Relaxed structures from a DFT study of the Frank partial of vacancy type in AlP (F-43m)

They can include metastable forms and reference structures, such as a clean host or a free molecule. Learned potentials proposed many of the starting structures, and made any amorphous part.

A clean dipole's atoms and cell (154 Al and 154 P atoms), relaxed in r2SCAN:
308
Lattice="21.4024 -20.1964 -2.2019 19.1121 20.1964 1.7012 0 0 7.7474" pbc="T T T"
Al 34.23 -6.1 -0.452
P 34.249 -3.686 -0.477
Al 29.818 -3.264 -0.485
Al 36.483 -2.796 -0.483
P 32.064 -7.155 -0.43
Al 23.134 -13.512 -0.264
P 23.177 -11.146 -0.274
P 29.907 -10.745 -0.344
Al 25.418 -10.284 -0.303
P 18.635 -8.075 -0.253
P 25.467 -7.913 -0.31
Al 20.897 -7.354 -0.279
Al 27.663 -6.912 -0.343
P 20.902 -5.021 -0.292
P 27.727 -4.528 -0.317
Al 16.465 -4.178 -0.276
Al 23.128 -4.239 -0.295
P 23.013 -1.924 -0.261
Al 18.768 -1.13 -0.329
P 18.538 -17.408 -0.228
Al 20.824 -16.662 -0.242
P 20.864 -14.295 -0.239
Al 16.288 -13.426 -0.201
P 16.31 -11.044 -0.193
Al 18.608 -10.418 -0.236
Al 14.114 -6.919 -0.163
P 14.132 -4.559 -0.169
Al 25.163 -1.077 -0.204
Al 11.848 -9.776 -0.11
P 11.802 -7.371 -0.07
P 24.98 1.214 -0.126
Al 7.378 -6.085 -0.036
P 7.386 -3.667 0.002
Al 9.663 -2.951 0.042
P 2.814 -0.376 0.038
Al 7.284 0.425 0.074
P 9.48 -0.429 0.21
Al 27.232 1.632 0.175
P 13.24 -1.271 1.212
Al 30.933 0.316 1.332
P 33.172 -0.456 1.394
Al 37.644 0.4 1.442
Al 30.916 -6.433 1.504
P 30.952 -3.995 1.457
Al 33.11 -2.904 1.458
Al 15.612 -1.091 1.478
P 39.901 -0.375 1.451
P 30.773 2.877 1.537
Al 33.06 3.664 1.504
P 33.113 6.098 1.534
Al 26.528 -13.399 1.645
P 26.567 -11.013 1.63
Al 28.756 -10.013 1.591
P 28.808 -7.614 1.585
Al 24.296 -7.237 1.632
P 24.312 -4.892 1.637
Al 19.795 -4.256 1.646
Al 26.514 -3.967 1.637
P 19.789 -1.928 1.618
P 15.692 1.175 1.57
Al 17.79 1.99 1.644
Al 28.732 7.437 1.594
P 28.686 9.844 1.616
P 21.983 -17.42 1.692
Al 24.253 -16.635 1.679
P 24.286 -14.26 1.67
P 17.423 -14.239 1.731
Al 19.714 -13.536 1.701
P 19.752 -11.178 1.697
Al 22.021 -10.419 1.667
P 22.055 -8.069 1.655
Al 17.522 -7.288 1.688
P 17.55 -4.968 1.659
Al 13.013 -3.636 1.746
P 26.378 -1.648 1.729
Al 21.963 -1.142 1.674
P 21.81 1.182 1.726
P 17.456 4.282 1.737
P 24.068 4.281 1.746
Al 19.658 5.078 1.738
P 26.399 7.083 1.702
P 19.627 7.405 1.738
Al 21.88 8.134 1.725
P 21.892 10.473 1.715
Al 17.313 11.141 1.737
Al 24.185 11.107 1.689
P 17.353 13.511 1.73
P 24.195 13.476 1.692
Al 19.616 14.31 1.716
P 19.65 16.678 1.715
Al 21.932 17.437 1.713
P 12.923 -10.721 1.814
Al 15.216 -10.174 1.755
P 15.214 -7.812 1.752
Al 23.962 1.978 1.794
Al 12.783 4.427 1.784
Al 26.365 4.749 1.761
P 12.847 6.832 1.791
Al 15.031 7.869 1.758
P 15.082 10.249 1.758
Al 10.621 10.62 1.797
P 8.456 -7.008 1.891
Al 10.732 -6.409 1.886
P 3.975 -3.547 1.947
P 4.011 2.796 1.949
P 10.649 3.188 1.934
Al 6.263 3.639 1.939
P 6.278 6.04 1.912
Al 8.472 7.031 1.88
P 10.702 -3.966 1.953
Al 6.26 -2.808 1.952
P 6.217 -0.395 2.037
Al 3.964 0.404 1.987
P 12.695 0.637 2.065
Al 10.432 0.703 2.119
Al 28.006 -0.005 2.17
P 29.982 -0.809 3.24
Al 34.263 0.407 3.347
P 32.062 -7.146 3.443
Al 34.23 -6.097 3.421
P 34.25 -3.683 3.397
Al 29.819 -3.268 3.389
Al 36.484 -2.796 3.391
P 36.508 -0.397 3.374
Al 14.39 1.618 3.434
P 34.208 2.826 3.429
Al 36.495 3.576 3.415
P 29.897 -10.719 3.53
Al 27.666 -6.917 3.531
P 16.564 -1.893 3.452
Al 18.747 -1.134 3.544
Al 29.793 4.009 3.509
P 29.805 6.455 3.512
Al 32.065 7.071 3.481
P 18.54 -17.408 3.646
Al 20.827 -16.662 3.633
P 20.866 -14.295 3.635
Al 23.137 -13.513 3.611
P 23.179 -11.147 3.6
Al 18.608 -10.418 3.638
Al 25.421 -10.285 3.572
P 18.635 -8.075 3.623
P 25.469 -7.914 3.565
Al 20.897 -7.354 3.594
P 20.904 -5.021 3.582
P 27.728 -4.531 3.557
Al 16.452 -4.183 3.592
Al 23.129 -4.24 3.578
P 23.018 -1.925 3.608
P 18.681 1.186 3.628
Al 25.297 7.92 3.641
P 25.297 10.273 3.622
Al 27.605 10.783 3.566
Al 23.058 14.275 3.634
Al 16.288 -13.426 3.676
P 16.31 -11.044 3.687
Al 14.11 -6.918 3.681
P 14.117 -4.56 3.654
Al 25.166 -1.077 3.669
P 24.984 1.215 3.73
Al 20.83 1.981 3.678
P 14.038 3.913 3.68
P 27.453 3.908 3.702
P 20.758 4.312 3.678
Al 16.235 4.877 3.672
Al 22.982 5.047 3.682
P 16.218 7.225 3.688
P 22.998 7.371 3.663
Al 11.716 7.506 3.747
Al 18.451 8.081 3.676
P 11.764 9.916 3.735
P 18.475 10.434 3.673
Al 13.935 10.959 3.7
Al 20.739 11.208 3.654
P 13.973 13.355 3.686
P 20.771 13.566 3.651
Al 16.201 14.25 3.668
P 16.229 16.631 3.656
Al 18.492 17.441 3.652
Al 11.848 -9.774 3.764
P 11.799 -7.37 3.806
Al 7.385 -6.075 3.839
P 9.608 6.314 3.838
P 7.416 -3.654 3.876
Al 9.71 -2.928 3.927
P 2.794 -0.379 3.906
Al 0.538 0.397 3.892
P 7.396 2.849 3.889
Al 9.572 3.88 3.901
Al 7.385 0.414 3.985
Al 27.236 1.633 4.031
P 9.647 -0.416 4.102
P 13.275 -1.462 5.121
Al 30.932 0.316 5.206
P 30.952 -3.996 5.333
Al 33.11 -2.905 5.332
P 33.171 -0.457 5.268
P 39.904 -0.374 5.329
Al 37.646 0.4 5.318
Al 30.916 -6.433 5.382
Al 15.537 -1.104 5.371
P 30.771 2.877 5.411
Al 33.059 3.663 5.377
P 33.112 6.098 5.408
P 24.287 -14.261 5.547
Al 26.53 -13.401 5.523
P 26.568 -11.014 5.507
Al 22.022 -10.418 5.539
Al 28.756 -10.013 5.475
P 22.056 -8.068 5.529
P 28.808 -7.614 5.464
Al 24.296 -7.235 5.505
P 17.543 -4.969 5.529
P 24.311 -4.889 5.511
Al 19.791 -4.26 5.518
Al 26.513 -3.963 5.51
P 19.789 -1.934 5.484
Al 21.966 -1.151 5.544
P 15.415 1.188 5.484
Al 17.569 1.97 5.519
Al 28.734 7.438 5.467
P 28.686 9.844 5.49
P 21.985 -17.421 5.569
Al 24.255 -16.637 5.56
P 17.425 -14.241 5.605
Al 19.714 -13.536 5.574
P 19.753 -11.178 5.571
Al 15.212 -10.158 5.629
P 15.202 -7.788 5.624
Al 17.517 -7.288 5.562
Al 13.072 -3.692 5.638
P 26.377 -1.644 5.604
P 21.862 1.173 5.598
P 17.421 4.278 5.612
P 24.075 4.282 5.619
Al 26.37 4.75 5.635
Al 19.638 5.061 5.613
P 26.402 7.084 5.576
P 19.618 7.393 5.612
Al 15.041 7.86 5.636
Al 21.872 8.129 5.6
P 15.084 10.243 5.633
P 21.891 10.47 5.589
Al 17.313 11.139 5.612
Al 24.185 11.108 5.563
P 17.351 13.51 5.604
P 24.201 13.479 5.565
Al 19.614 14.309 5.589
P 19.646 16.676 5.589
Al 21.926 17.434 5.585
P 12.923 -10.72 5.688
Al 24.001 1.978 5.667
Al 12.847 4.389 5.668
P 12.866 6.802 5.668
Al 10.618 10.632 5.67
P 8.453 -7.013 5.764
Al 10.725 -6.404 5.763
P 10.721 -3.973 5.84
P 3.97 -3.551 5.817
Al 6.255 -2.818 5.814
Al 3.948 0.404 5.84
P 3.995 2.795 5.82
P 10.786 3.034 5.807
Al 6.238 3.643 5.81
P 6.269 6.046 5.783
Al 8.45 7.07 5.753
P 6.19 -0.407 5.873
Al 27.998 0.009 6.047
Al 10.654 0.526 6.128
P 12.812 -0.358 6.915
P 29.976 -0.804 7.114
P 36.506 -0.397 7.247
Al 34.262 0.407 7.22
P 16.593 -1.892 7.306
P 34.208 2.826 7.303
Al 36.495 3.575 7.288
P 18.692 1.192 7.415
Al 29.792 4.008 7.384
P 29.805 6.455 7.386
Al 32.065 7.071 7.355
Al 27.604 10.781 7.439
Al 14.23 1.514 7.535
Al 20.838 1.985 7.509
P 20.761 4.315 7.545
P 22.999 7.372 7.534
Al 25.297 7.92 7.514
P 25.296 10.272 7.495
P 18.471 10.426 7.546
Al 20.736 11.204 7.528
P 20.768 13.562 7.524
Al 16.201 14.251 7.542
Al 23.055 14.271 7.506
P 16.23 16.632 7.531
Al 18.493 17.441 7.527
P 14.018 3.853 7.605
P 27.452 3.906 7.578
Al 16.215 4.844 7.563
Al 22.985 5.048 7.552
P 16.21 7.201 7.571
Al 11.714 7.509 7.603
Al 18.444 8.071 7.552
P 11.762 9.918 7.599
Al 13.934 10.962 7.57
P 13.972 13.357 7.558
P 7.387 2.855 7.738
Al 9.577 3.879 7.702
P 9.606 6.312 7.669
Al 0.55 0.396 7.77

A clean dipole's atoms and cell (154 Al and 154 P atoms), relaxed in r2SCAN:
308
Lattice="20.5451 -20.4643 -1.7333 19.5395 20.4643 1.8137 0 0 7.7474" pbc="T T T"
P 23.204 -2.046 0.049
Al 25.412 -1.277 0.039
P 3.409 -0.447 0.047
P 20.839 -14.542 0.142
Al 23.113 -13.796 0.124
Al 16.378 -13.53 0.148
P 23.163 -11.423 0.121
Al 25.41 -10.62 0.098
Al 18.685 -10.524 0.141
Al 11.982 -9.969 0.144
P 25.438 -8.25 0.103
P 18.705 -8.164 0.146
Al 20.957 -7.475 0.122
Al 27.624 -7.293 0.095
P 31.981 -7.155 0.077
Al 7.563 -6.348 0.094
Al 34.118 -6.012 0.097
P 20.952 -5.119 0.115
P 27.632 -4.957 0.087
Al 23.179 -4.392 0.086
P 7.606 -3.959 0.075
P 34.16 -3.572 0.075
Al 9.89 -3.443 0.052
Al 3.223 -2.838 0.055
Al 36.446 -2.728 0.09
Al 18.863 -1.116 0.132
P 36.571 -0.328 0.065
P 18.447 -17.639 0.16
Al 20.744 -16.918 0.158
P 16.412 -11.155 0.151
P 11.989 -7.596 0.169
Al 14.275 -7.044 0.197
Al 16.579 -4.14 0.18
P 16.629 -1.808 0.214
P 14.294 -4.686 0.275
Al 29.559 -3.524 0.267
P 12.262 1.8 0.323
Al 12.184 -0.529 0.366
P 11.701 3.521 1.626
Al 9.257 7.09 1.718
Al 28.63 -1.627 1.762
Al 7.128 3.498 1.834
Al 13.645 4.94 1.824
P 7.124 5.933 1.814
P 13.58 7.276 1.82
P 9.326 9.509 1.784
Al 11.344 10.88 1.805
P 28.992 0.652 1.94
P 4.828 2.707 1.875
P 31.291 3.421 1.941
P 24.618 4.151 1.927
P 18.04 4.373 1.902
Al 26.903 4.688 1.915
Al 20.255 5.107 1.915
P 33.645 6.322 1.949
P 26.933 7.047 1.908
P 20.251 7.462 1.888
Al 29.221 7.596 1.921
Al 15.777 8.213 1.857
Al 22.5 8.155 1.9
P 29.23 9.966 1.921
P 22.523 10.513 1.886
P 15.804 10.582 1.853
Al 24.797 11.14 1.899
Al 18.047 11.396 1.867
P 24.826 13.513 1.887
P 18.1 13.77 1.857
Al 20.372 14.52 1.867
P 20.469 16.897 1.853
Al 26.519 -13.757 2.02
P 26.564 -11.356 2.028
Al 28.73 -10.292 1.997
P 28.826 -7.906 2.015
Al 24.28 -7.538 2.038
P 8.63 -7.23 2.039
P 24.23 -5.196 2.032
Al 26.408 -4.366 1.999
P 4.346 -3.668 1.993
Al 6.65 -2.99 2.019
Al 33.052 -2.804 2.035
P 26.359 -2.053 2.022
P 19.938 -1.948 2.045
Al 22.159 -1.225 1.996
P 6.976 -0.565 2.007
P 33.125 -0.311 1.974
Al 4.67 0.31 1.959
Al 37.768 0.437 2
P 22.289 1.116 1.971
P 15.688 1.326 2.023
Al 24.527 1.818 1.959
Al 17.922 2.032 1.994
Al 33.569 3.933 1.962
P 21.896 -17.708 2.092
Al 17.32 -16.824 2.095
P 24.258 -14.575 2.054
P 17.437 -14.429 2.086
Al 19.716 -13.74 2.08
P 19.769 -11.367 2.078
P 13.062 -10.865 2.071
Al 22.03 -10.651 2.059
Al 15.34 -10.284 2.093
P 22.044 -8.291 2.06
P 15.354 -7.92 2.12
Al 17.63 -7.327 2.091
Al 10.903 -6.641 2.076
Al 30.877 -6.566 2.053
P 17.652 -4.98 2.102
Al 19.894 -4.296 2.06
P 10.899 -4.226 2.099
P 30.997 -4.161 2.057
Al 15.486 -0.972 2.119
Al 13.206 -3.771 2.205
P 13.139 -1.413 2.36
Al 31.24 1.115 2.576
Al 10.43 3.947 3.591
P 10.394 6.43 3.65
Al 12.391 7.84 3.743
P 8.299 2.693 3.784
Al 3.653 3.505 3.808
P 14.82 4.384 3.772
Al 16.994 5.18 3.832
P 23.582 7.326 3.839
P 16.933 7.519 3.8
Al 25.862 7.911 3.845
Al 19.164 8.275 3.821
P 12.474 10.251 3.763
P 25.879 10.278 3.837
P 19.18 10.633 3.806
Al 14.647 11.298 3.782
Al 21.439 11.349 3.819
P 14.704 13.703 3.779
P 21.493 13.721 3.806
Al 23.773 14.404 3.821
Al 16.958 14.544 3.787
P 17.03 16.93 3.77
Al 19.327 17.696 3.779
P 19.475 20.081 3.75
Al 27.63 -7.313 3.945
P 27.628 -4.975 3.92
Al 29.613 -3.653 3.886
Al 3.22 -2.838 3.916
P 3.399 -0.448 3.866
P 36.6 -0.338 3.948
Al 1.143 0.376 3.858
Al 34.341 0.472 3.923
P 25.58 1.021 3.906
P 18.989 1.225 3.932
Al 27.883 1.518 3.865
Al 21.223 1.937 3.906
P 34.571 2.926 3.897
P 27.974 3.856 3.86
P 21.316 4.285 3.856
Al 30.279 4.368 3.872
Al 23.553 4.977 3.859
P 30.286 6.73 3.866
Al 32.583 7.226 3.885
Al 28.163 10.853 3.856
P 18.451 -17.639 4.033
Al 20.749 -16.921 4.031
P 20.842 -14.544 4.015
Al 23.117 -13.802 3.996
Al 16.376 -13.532 4.023
P 23.165 -11.427 3.992
P 16.411 -11.157 4.03
Al 25.411 -10.624 3.968
Al 18.683 -10.526 4.018
Al 11.983 -9.967 3.994
P 25.439 -8.254 3.969
P 18.702 -8.167 4.028
P 11.989 -7.594 3.988
Al 20.954 -7.478 4.002
P 31.975 -7.158 4.028
Al 7.569 -6.34 3.974
Al 34.114 -6.015 3.988
P 20.945 -5.125 4.002
Al 23.17 -4.398 3.976
Al 16.577 -4.138 4.033
P 7.624 -3.947 3.977
P 34.167 -3.577 3.993
Al 36.454 -2.736 3.982
P 23.144 -2.054 3.959
P 16.614 -1.804 4.019
Al 25.329 -1.289 3.958
Al 18.86 -1.115 3.968
Al 8.059 0.231 4.043
Al 14.624 2.092 3.972
Al 14.274 -7.042 4.054
P 14.292 -4.682 4.105
Al 9.908 -3.427 4.146
P 12.314 1.791 4.195
Al 12.262 -0.509 4.46
P 9.999 -1.099 4.882
Al 28.555 -1.502 4.952
Al 31.241 1.129 5.168
P 11.714 3.523 5.451
Al 9.253 7.095 5.617
P 4.803 2.726 5.75
Al 7.114 3.517 5.714
Al 13.646 4.95 5.68
P 7.115 5.945 5.691
P 13.582 7.284 5.682
Al 15.779 8.216 5.727
P 9.323 9.514 5.671
P 15.804 10.584 5.719
Al 11.344 10.879 5.721
Al 18.047 11.398 5.737
P 18.099 13.772 5.725
Al 20.371 14.521 5.737
P 20.466 16.897 5.717
P 26.488 -2.072 5.849
Al 4.518 0.34 5.823
P 29.012 0.6 5.778
P 22.278 1.119 5.849
Al 24.517 1.829 5.835
P 31.287 3.425 5.811
Al 33.568 3.929 5.828
P 24.614 4.16 5.801
P 18.046 4.379 5.78
Al 26.899 4.698 5.794
Al 20.261 5.11 5.79
P 33.643 6.319 5.825
P 26.932 7.054 5.788
P 20.255 7.464 5.762
Al 29.221 7.595 5.807
Al 22.503 8.156 5.773
P 29.23 9.966 5.798
P 22.526 10.515 5.759
Al 24.8 11.143 5.771
P 24.832 13.518 5.763
P 24.256 -14.574 5.935
Al 26.516 -13.754 5.901
P 26.561 -11.35 5.906
P 13.047 -10.853 5.945
Al 22.036 -10.648 5.932
Al 28.723 -10.273 5.876
P 22.057 -8.287 5.933
P 28.802 -7.876 5.897
Al 24.295 -7.533 5.911
P 8.633 -7.245 5.912
Al 30.786 -6.439 5.932
P 24.269 -5.189 5.902
Al 26.467 -4.385 5.875
Al 19.873 -4.292 5.936
P 4.303 -3.686 5.865
Al 6.581 -2.991 5.888
Al 32.983 -2.753 5.9
P 19.885 -1.942 5.922
Al 22.109 -1.22 5.89
P 6.703 -0.552 5.859
P 33.109 -0.276 5.87
Al 37.787 0.436 5.884
P 15.713 1.325 5.911
Al 17.936 2.04 5.874
P 21.896 -17.708 5.972
Al 17.324 -16.818 5.968
P 17.442 -14.425 5.959
Al 19.72 -13.738 5.952
P 19.776 -11.365 5.951
Al 15.33 -10.28 5.966
P 15.339 -7.912 5.992
Al 17.618 -7.323 5.964
Al 10.939 -6.775 5.951
P 17.629 -4.973 5.975
P 11.005 -4.433 5.976
P 30.782 -3.914 5.967
Al 15.643 -0.985 6.004
Al 13.272 -3.825 6.079
P 13.377 -1.483 6.26
P 9.984 -1.099 7.169
Al 10.479 3.868 7.45
P 10.413 6.39 7.52
P 8.302 2.686 7.633
P 14.796 4.383 7.642
Al 12.396 7.81 7.617
P 12.502 10.21 7.638
P 17.053 16.93 7.65
P 19.507 20.085 7.629
Al 8.012 0.225 7.699
Al 27.913 1.461 7.729
Al 3.653 3.505 7.692
P 27.962 3.812 7.723
P 21.318 4.288 7.733
Al 30.256 4.31 7.749
Al 23.554 4.978 7.737
Al 16.979 5.174 7.705
P 30.286 6.689 7.741
P 23.579 7.326 7.715
P 16.926 7.515 7.673
Al 25.856 7.913 7.721
Al 19.159 8.27 7.694
P 25.872 10.276 7.712
P 19.174 10.628 7.679
Al 28.153 10.847 7.729
Al 14.658 11.29 7.656
Al 21.433 11.343 7.692
P 14.723 13.694 7.652
P 21.48 13.712 7.679
Al 23.758 14.391 7.694
Al 16.97 14.543 7.662
Al 19.346 17.7 7.655
Al 1.151 0.375 7.764
Al 34.312 0.52 7.795
P 25.6 1.026 7.764
P 18.995 1.224 7.813
Al 21.224 1.941 7.786
Al 14.589 2.089 7.836
P 34.574 2.951 7.773
Al 32.575 7.228 7.758

A clean dipole's atoms and cell (156 Al and 156 P atoms), relaxed in r2SCAN:
312
Lattice="21.4012 -20.4515 -1.9125 19.1307 20.4515 1.8901 0 0 7.7474" pbc="T T T"
P 17.885 -1.971 -0.166
P 22.283 -5.113 -0.06
P 15.604 -5.01 -0.082
Al 17.854 -4.308 -0.082
Al 24.492 -4.281 -0.055
P 24.337 -1.959 -0.127
P 17.763 -11.347 0.04
P 24.585 -11.291 0.034
Al 20.033 -10.61 0.029
Al 26.801 -10.346 0.034
P 20.056 -8.249 -0.015
P 26.853 -7.962 0.001
P 13.254 -7.797 0.029
Al 22.298 -7.463 -0.016
Al 15.575 -7.335 -0.016
Al 29.026 -6.889 0.009
P 29.093 -4.505 -0.032
Al 11.123 -3.694 0.005
P 19.969 -17.678 0.122
Al 22.249 -16.892 0.117
P 22.288 -14.511 0.077
P 15.426 -14.411 0.094
Al 17.72 -13.723 0.078
Al 24.545 -13.676 0.072
Al 13.271 -10.169 0.061
P 33.45 -7.096 0.062
Al 8.744 -6.38 0.126
P 35.666 -3.68 0.1
Al 31.195 -3.248 0.127
Al 4.253 -2.813 0.128
P 37.934 -0.415 0.127
Al 1.953 0.395 0.14
P 8.76 -3.955 0.186
P 4.203 -0.407 0.185
Al 35.682 0.383 0.162
P 31.345 -0.793 0.287
Al 8.713 0.502 0.455
P 10.889 -0.361 1.267
Al 29.347 -0.013 1.351
P 14.69 -1.919 1.663
P 16.815 1.181 1.731
Al 25.289 1.971 1.732
P 21.104 -1.992 1.812
P 27.7 -1.648 1.776
Al 16.867 -1.151 1.765
Al 23.276 -1.176 1.808
P 23.139 1.16 1.783
Al 18.963 1.996 1.779
P 25.436 4.276 1.82
Al 27.74 4.722 1.803
Al 21.043 5.124 1.844
P 16.68 -8.155 1.924
P 23.455 -8.187 1.926
P 30.174 -7.566 1.949
Al 18.941 -7.456 1.916
Al 25.675 -7.288 1.93
P 18.944 -5.109 1.863
P 25.68 -4.933 1.89
Al 21.169 -4.338 1.87
Al 14.532 -4.205 1.857
Al 27.868 -3.963 1.887
Al 12.343 1.492 1.856
P 12.103 3.823 1.926
P 18.834 4.342 1.853
Al 14.294 4.844 1.887
P 27.787 7.058 1.885
P 14.277 7.209 1.914
Al 9.784 7.431 1.925
P 21.026 7.473 1.886
Al 16.491 8.137 1.904
Al 23.277 8.189 1.884
P 9.852 9.826 1.929
P 16.512 10.509 1.934
P 23.289 10.54 1.928
Al 11.997 10.949 1.943
Al 25.583 11.134 1.94
Al 18.758 11.349 1.934
P 18.859 -14.517 2.018
P 25.701 -14.436 2.012
Al 21.134 -13.746 2.008
Al 14.364 -13.465 2.026
P 21.176 -11.374 1.97
P 14.365 -11.079 1.997
P 27.957 -11.077 1.97
Al 23.427 -10.554 1.964
Al 16.662 -10.505 1.973
Al 30.105 -9.96 1.959
Al 12.163 -6.919 1.981
Al 32.295 -6.396 2.004
P 12.191 -4.559 1.952
Al 34.514 -2.906 2.042
P 5.418 2.837 2.025
P 32.179 2.853 2
Al 34.485 3.619 2.012
Al 7.626 3.834 2.004
P 7.658 6.256 1.962
Al 30.13 7.382 1.977
P 30.098 9.783 1.982
P 25.58 13.513 1.977
P 18.79 13.723 1.967
Al 14.24 14.363 1.975
Al 21.06 14.502 1.971
P 21.098 16.88 2.002
Al 16.514 17.637 2.007
P 23.415 -17.662 2.056
Al 18.807 -16.897 2.054
P 9.837 -7.334 2.05
P 32.337 -3.967 2.056
P 5.394 -3.642 2.067
Al 7.688 -2.946 2.129
P 34.568 -0.464 2.114
P 0.817 -0.394 2.087
Al 5.315 0.412 2.133
Al 39.085 0.381 2.058
Al 32.321 0.307 2.192
P 7.523 -0.434 2.286
P 11.329 -1.281 3.311
Al 28.56 1.61 3.366
Al 13.704 -1.116 3.578
P 13.793 1.153 3.648
P 17.886 -1.965 3.715
P 24.339 -1.96 3.746
Al 20.063 -1.172 3.744
Al 26.483 -1.086 3.71
P 19.956 1.177 3.734
P 26.301 1.208 3.655
Al 15.891 1.983 3.704
Al 22.119 1.981 3.72
P 28.833 3.876 3.73
P 22.283 -5.115 3.813
P 15.613 -5.01 3.797
P 29.092 -4.504 3.84
Al 17.858 -4.305 3.794
Al 24.492 -4.282 3.82
P 15.538 4.28 3.807
P 22.127 4.326 3.777
Al 17.728 5.119 3.798
Al 24.353 5.059 3.764
P 24.379 7.39 3.816
P 17.674 7.461 3.834
Al 26.684 7.908 3.826
Al 19.907 8.25 3.829
P 22.287 -14.51 3.948
Al 24.544 -13.674 3.941
P 17.762 -11.347 3.914
P 24.584 -11.289 3.904
Al 20.032 -10.611 3.903
Al 26.801 -10.346 3.898
Al 13.274 -10.185 3.935
P 20.056 -8.25 3.859
P 26.853 -7.962 3.869
P 13.266 -7.821 3.904
Al 22.298 -7.464 3.858
Al 15.581 -7.335 3.858
P 33.451 -7.098 3.937
Al 29.025 -6.888 3.879
Al 11.066 -3.636 3.861
Al 31.183 3.969 3.908
Al 10.859 4.372 3.853
P 31.215 6.408 3.924
P 10.924 6.774 3.861
Al 6.516 6.967 3.917
Al 13.092 7.865 3.85
P 13.149 10.255 3.876
P 26.682 10.265 3.874
P 19.912 10.608 3.866
Al 29.001 10.718 3.919
Al 15.353 11.229 3.875
Al 22.175 11.35 3.87
P 15.393 13.62 3.907
P 22.203 13.72 3.906
Al 24.492 14.404 3.918
Al 17.639 14.479 3.908
P 17.672 16.863 3.939
Al 19.945 17.667 3.943
P 19.967 -17.677 3.993
Al 22.248 -16.891 3.984
P 15.425 -14.409 3.968
Al 17.72 -13.723 3.952
Al 8.752 -6.385 3.996
P 8.742 -3.947 4.046
P 35.665 -3.681 3.973
Al 31.195 -3.247 4
Al 4.258 -2.803 4.013
P 37.931 -0.415 3.997
Al 1.968 0.395 4.033
Al 35.68 0.383 4.033
P 35.644 2.797 3.957
P 8.707 3.151 3.986
Al 4.281 3.616 3.97
P 4.228 -0.395 4.093
P 31.345 -0.793 4.162
P 10.773 0.614 4.176
Al 8.502 0.678 4.197
Al 29.347 -0.014 5.23
Al 12.49 1.591 5.515
P 14.66 -1.918 5.554
Al 16.846 -1.154 5.639
P 23.14 1.16 5.644
Al 25.291 1.971 5.598
P 18.946 -5.109 5.737
Al 21.17 -4.339 5.743
Al 14.519 -4.208 5.724
P 21.108 -1.992 5.682
P 27.699 -1.649 5.651
Al 23.279 -1.175 5.68
P 16.805 1.177 5.684
Al 18.955 1.993 5.691
P 18.831 4.34 5.732
P 25.436 4.276 5.693
Al 27.74 4.721 5.675
Al 14.314 4.876 5.745
Al 21.041 5.123 5.721
P 21.177 -11.375 5.844
P 27.947 -11.05 5.843
Al 23.43 -10.555 5.839
Al 16.662 -10.505 5.847
Al 30.101 -9.948 5.831
P 16.68 -8.156 5.8
P 23.457 -8.188 5.801
P 30.172 -7.558 5.822
Al 18.941 -7.457 5.79
Al 25.677 -7.293 5.804
Al 12.159 -6.919 5.826
P 25.681 -4.937 5.764
P 12.176 -4.561 5.775
Al 27.868 -3.965 5.762
P 12.123 3.882 5.752
P 27.786 7.057 5.758
P 14.284 7.231 5.779
Al 9.787 7.428 5.815
P 21.025 7.473 5.762
Al 16.499 8.147 5.776
Al 23.277 8.189 5.759
P 9.854 9.824 5.811
P 16.515 10.516 5.808
P 23.29 10.541 5.802
Al 11.997 10.947 5.82
Al 25.584 11.136 5.815
Al 18.76 11.353 5.808
P 18.793 13.726 5.841
Al 14.24 14.362 5.848
Al 21.062 14.505 5.847
P 23.399 -17.662 5.927
Al 18.809 -16.898 5.928
P 18.861 -14.517 5.892
P 25.692 -14.431 5.883
Al 21.137 -13.747 5.883
Al 14.364 -13.465 5.903
Al 27.894 -13.446 5.877
P 14.365 -11.079 5.876
P 9.834 -7.333 5.926
Al 32.295 -6.393 5.877
P 32.337 -3.965 5.929
P 5.422 -3.631 5.941
Al 34.516 -2.905 5.916
Al 39.074 0.382 5.928
P 5.426 2.831 5.923
P 32.18 2.854 5.874
Al 34.485 3.62 5.887
P 7.66 6.258 5.879
Al 30.128 7.381 5.851
P 30.098 9.782 5.857
P 25.583 13.517 5.851
P 21.103 16.885 5.879
Al 16.513 17.636 5.879
Al 7.731 -2.925 6.013
P 34.571 -0.464 5.989
P 0.799 -0.397 5.955
Al 5.409 0.4 6.043
Al 7.621 3.834 5.951
Al 32.324 0.307 6.066
P 7.68 -0.424 6.177
P 11.36 -1.471 7.226
Al 28.551 1.611 7.241
Al 13.629 -1.133 7.473
P 26.291 1.209 7.529
Al 20.065 -1.18 7.613
Al 26.481 -1.085 7.585
P 13.533 1.161 7.56
P 19.998 1.169 7.606
Al 15.687 1.962 7.581
Al 22.149 1.982 7.593
P 28.831 3.876 7.604
P 22.133 4.327 7.65
Al 24.358 5.06 7.637
Al 10.923 4.342 7.736
P 15.505 4.275 7.683
Al 17.709 5.103 7.674
P 10.943 6.748 7.739
P 17.665 7.45 7.709
P 24.382 7.391 7.69
Al 13.102 7.857 7.728
Al 26.685 7.908 7.699
Al 19.9 8.246 7.703
P 26.683 10.265 7.748
P 19.911 10.606 7.74
Al 15.353 11.228 7.75
Al 22.176 11.35 7.743
P 35.646 2.798 7.83
Al 4.257 3.62 7.841
Al 31.181 3.968 7.782
P 31.214 6.407 7.797
P 13.151 10.25 7.752
Al 29 10.719 7.793
P 15.391 13.619 7.781
P 22.207 13.723 7.779
Al 24.498 14.413 7.793
Al 17.637 14.478 7.782
P 17.668 16.862 7.813
Al 19.94 17.664 7.816
P 8.847 2.997 7.86

The stacking fault alone (6 Al and 6 P atoms), relaxed in r2SCAN:
12
Lattice="3.3547 0 1.9368 -1.1182 18.997 1.9368 0 0 3.8737" pbc="T T T"
Al 1.677 6.729 1.937
Al -0.559 13.055 1.937
P -0.559 15.427 1.937
Al 0.559 0.4 3.874
P 0.559 2.779 3.874
Al 2.795 3.567 3.874
P 2.795 5.94 3.874
Al 0.559 9.892 3.874
P 0.559 12.265 3.874
P 1.677 9.102 5.811
Al 1.677 16.223 5.81
P 1.677 18.602 5.81
